Relaxed surfaces of SmSF (P4/nmm)

Miller indices refer to the conventional cell with roughly a = 3.9 Å, c = 6.8 Å. A slab's termination, or an adsorbate's site, needn't be the most stable one. Unless it was free, the lattice is the bulk crystal's, which may come from another functional.

A (211) slab (14 F, 14 S and 14 Sm atoms), relaxed in r2SCAN:
42
Lattice="7.8978 0 0 3.8024 7.7858 0 0 0 27.2995" pbc="T T F"
F 3.566 4.863 7.659
Sm 4.948 6.615 8.02
S 7.42 5.6 8.332
F 10.737 7.62 8.378
S 2.403 1.174 8.659
Sm 2.762 3.818 9.502
Sm 8.738 7.754 9.465
S 5.272 2.679 10.052
F 8.475 3.104 10.055
S 4.508 6.003 10.527
F 9.382 5.593 10.66
Sm 7.04 4.697 11.026
Sm 0.923 1.049 11.183
F 6.507 0.232 11.474
S 7.223 7.543 11.795
S 2.618 3.08 12.22
F 7.416 2.633 12.407
Sm 5.129 1.848 12.801
Sm 10.66 5.897 12.797
F 8.379 5.061 13.221
S 5.317 4.647 13.444
S 0.68 0.139 13.855
F 9.318 7.511 14.078
Sm 8.766 2.938 14.499
Sm 7.037 6.674 14.503
F 6.478 2.153 14.892
S 3.378 1.705 15.079
S 2.576 5.029 15.505
F 7.388 4.553 15.825
Sm 5.074 3.736 16.116
Sm 6.855 0.089 16.274
F 8.315 6.979 16.64
S 5.291 6.568 16.772
F 5.419 1.681 17.245
S 8.623 2.107 17.247
Sm 3.235 0.968 17.798
Sm 8.959 4.817 17.834
S 3.594 3.612 18.641
F 6.96 4.952 18.921
S 10.277 6.971 18.967
Sm 4.851 5.956 19.279
F 6.233 7.708 19.641

A (001) slab (4 F, 4 S and 4 Sm atoms), relaxed in r2SCAN:
12
Lattice="3.875 0 0 0 3.875 0 0 0 27.1958" pbc="T T F"
S 2.906 2.906 7.651
Sm 0.969 0.969 8.602
F 2.906 0.969 10.163
F 0.969 2.906 10.163
Sm 2.906 2.906 11.721
S 0.969 0.969 12.584
S 2.906 2.906 14.612
Sm 0.969 0.969 15.475
F 2.906 0.969 17.033
F 0.969 2.906 17.033
Sm 2.906 2.906 18.594
S 0.969 0.969 19.544

A (111) slab (10 F, 10 S and 10 Sm atoms), relaxed in r2SCAN:
30
Lattice="5.4801 0 0 2.74 7.4073 0 0 0 27.0308" pbc="T T F"
S 2.74 1.77 7.853
Sm 5.48 1.055 8.068
F 3.99 6.459 8.49
F 6.97 6.459 8.49
S 5.48 3.69 8.815
Sm 2.74 4.446 9.128
Sm 5.48 7.268 10.187
S 5.48 0.771 10.706
F 4.087 5.387 10.979
F 6.873 5.387 10.979
S 2.74 2.615 11.297
Sm 5.48 3.446 11.658
Sm 2.74 6.333 12.865
S 5.48 7.119 13.105
F 4.099 4.367 13.515
F 6.861 4.367 13.515
S 5.48 1.614 13.926
Sm 2.74 2.4 14.166
Sm 5.48 5.287 15.372
S 2.74 6.119 15.734
F 1.393 3.346 16.052
F 4.087 3.346 16.052
S 2.74 0.555 16.325
Sm 5.48 1.465 16.844
Sm 2.74 4.288 17.903
S 5.48 5.043 18.216
F 1.49 2.274 18.541
F 3.99 2.274 18.541
Sm 2.74 0.271 18.962
S 2.74 6.963 19.178

A (312) slab (18 F, 18 S and 18 Sm atoms), relaxed in r2SCAN:
54
Lattice="8.7972 0 0 1.9698 10.1755 0 0 0 25.9538" pbc="T T F"
F 6.377 1.893 7.311
S 3.475 4.619 7.887
F 0.417 1.368 7.993
Sm 9.299 10.125 8.014
S 7.191 8.597 8.614
Sm 5.676 3.356 8.888
Sm 1.517 3.097 8.974
F 6.153 5.676 9.03
S 1.856 7.994 9.062
F 8.19 4.15 9.156
S 3.609 1.687 9.855
Sm 4.116 6.518 9.968
Sm 8.241 6.474 9.998
F 4.478 8.883 10.273
S 7.002 1.079 10.366
S 1.864 5.008 10.967
F 0.876 2.086 11.23
F 6.254 7.149 11.231
Sm 6.549 9.61 11.164
Sm 2.515 9.708 11.288
S 5.235 4.233 11.513
S 8.967 8.258 12.107
F 7.942 5.293 12.321
F 2.57 0.261 12.445
Sm 2.95 2.693 12.469
Sm 7.605 2.857 12.468
S 3.462 7.476 12.682
S 5.335 1.378 13.272
Sm 1.192 5.997 13.485
Sm 5.847 6.16 13.485
F 6.227 8.592 13.509
F 0.855 3.561 13.633
S 8.628 0.596 13.847
S 3.562 4.621 14.441
F 2.543 1.705 14.723
F 7.921 6.768 14.724
Sm 8.252 9.321 14.666
Sm 4.218 9.419 14.79
S 6.933 3.846 14.987
S 1.796 7.775 15.588
F 6.289 10.146 15.681
Sm 4.681 2.336 15.986
Sm 0.556 2.379 15.956
S 5.188 7.166 16.099
F 9.405 4.704 16.798
S 6.941 0.86 16.892
F 2.644 3.178 16.924
Sm 7.28 5.757 16.98
Sm 3.121 5.498 17.066
S 1.606 0.257 17.34
Sm 10.265 8.905 17.94
F 8.38 7.486 17.961
S 5.322 4.235 18.067
F 2.42 6.961 18.643

A (100) slab (8 F, 8 S and 8 Sm atoms), relaxed in r2SCAN:
24
Lattice="3.875 0 0 0 6.8818 0 0 0 29.0224" pbc="T T F"
F 2.906 5.481 6.8
S 0.969 2.223 7.682
Sm 0.969 4.881 7.798
F 0.969 6.765 9.544
Sm 2.906 1.582 9.598
S 2.906 4.416 9.757
S 0.969 2.401 11.596
Sm 0.969 5.33 11.637
F 2.906 6.868 11.573
Sm 2.906 1.567 13.518
F 0.969 6.877 13.546
S 2.906 4.455 13.552
F 2.906 0.004 15.477
S 0.969 2.427 15.47
Sm 0.969 5.315 15.504
F 0.969 0.014 17.449
Sm 2.906 1.552 17.385
S 2.906 4.481 17.426
S 0.969 2.466 19.265
Sm 0.969 5.3 19.424
F 2.906 0.116 19.478
Sm 2.906 2.001 21.224
S 2.906 4.659 21.34
F 0.969 1.401 22.222

A (212) slab (14 F, 14 S and 14 Sm atoms), relaxed in r2SCAN:
42
Lattice="7.8978 0 0 -1.9012 8.4536 0 0 0 26.4325" pbc="T T F"
S -1.115 7.355 7.716
F 3.571 7.425 8.243
Sm 7.002 0.958 8.418
F 4.668 1.338 8.958
Sm 1.27 7.974 9.107
S 6.724 3.69 9.15
S 1.542 1.7 9.484
Sm 5.08 5.973 9.579
F 3.59 4.077 9.764
F 2.532 6.344 10.373
Sm 1.299 4.225 10.621
S 6.686 0.117 10.915
S -0.38 6.566 10.964
Sm 4.95 2.517 11.094
F 3.618 0.376 11.305
F 2.67 2.83 12.07
Sm 1.28 0.738 12.157
S 4.799 5.102 12.334
S -0.412 3.016 12.523
F 1.729 5.268 12.82
Sm 3.069 7.341 12.761
F 0.758 7.725 13.612
Sm -0.582 5.652 13.672
S 4.8 1.523 13.91
S 5.586 7.891 14.098
Sm 3.108 3.801 14.275
F 1.719 1.709 14.362
F 0.77 4.163 15.128
Sm 7.336 2.023 15.339
S 5.6 4.423 15.518
S 2.867 6.427 15.469
Sm 3.089 0.314 15.812
F -0.045 6.649 16.059
F 0.798 0.462 16.669
S 2.846 2.84 16.949
Sm 5.305 7.02 16.853
S 5.562 0.85 17.282
Sm 1.217 5.019 17.325
F -0.28 3.201 17.475
Sm 5.284 3.581 18.015
F -1.084 5.568 18.189
S 3.602 5.638 18.716

A (321) slab (20 F, 20 S and 20 Sm atoms), relaxed in r2SCAN:
60
Lattice="8.7972 0 0 0.263 11.062 0 0 0 26.1267" pbc="T T F"
F 6.23 1.151 7.837
S 5.433 8.41 8.034
Sm 7.461 10.198 7.98
F 6.165 4.088 8.199
S 0.211 7.95 8.302
F 0.259 0.534 8.539
Sm 6.753 6.132 8.919
Sm 2.358 6.309 9.065
S 0.229 4.539 9.206
S 3.434 3.773 9.396
Sm 5.758 2.327 9.711
F 2.756 8.503 9.832
Sm 1.315 2.015 9.928
F 4.526 6.481 10.162
S 3.585 0.439 10.257
S 7.152 10.59 10.545
F 6.235 4.505 10.756
Sm 4.841 8.892 10.843
Sm 0.764 9.036 10.971
F 7.929 2.38 11.058
S 7.295 7.312 11.361
F 0.839 0.307 11.679
S 1.735 6.423 11.673
Sm 8.287 4.666 11.995
Sm 4.173 4.886 12.013
F 2.812 9.327 12.324
S 1.894 3.146 12.44
S 5.209 2.327 12.65
F 4.515 7.221 12.752
Sm 2.978 0.557 13.062
Sm 7.526 0.76 13.064
F 6.252 5.157 13.375
S 5.558 10.052 13.476
S 8.873 9.232 13.686
F 7.955 3.052 13.803
Sm 6.594 7.493 14.114
Sm 2.48 7.713 14.131
F 0.867 1.009 14.448
S 0.235 5.956 14.454
S 3.472 5.067 14.766
F 2.838 9.999 15.068
Sm 1.206 3.343 15.156
Sm 5.926 3.487 15.284
F 4.532 7.873 15.37
S 3.615 1.788 15.581
S 6.919 0.878 15.869
F 6.241 5.898 15.965
Sm 0.655 10.364 16.199
F 8.011 3.876 16.295
Sm 5.009 10.052 16.416
S 7.333 8.606 16.731
S 1.74 7.84 16.921
Sm 8.409 6.07 17.061
Sm 4.014 6.247 17.208
F 1.448 0.783 17.588
S 1.758 4.428 17.825
F 4.602 8.291 17.928
Sm 3.306 2.181 18.147
S 5.334 3.969 18.092
F 4.274 0.166 18.29
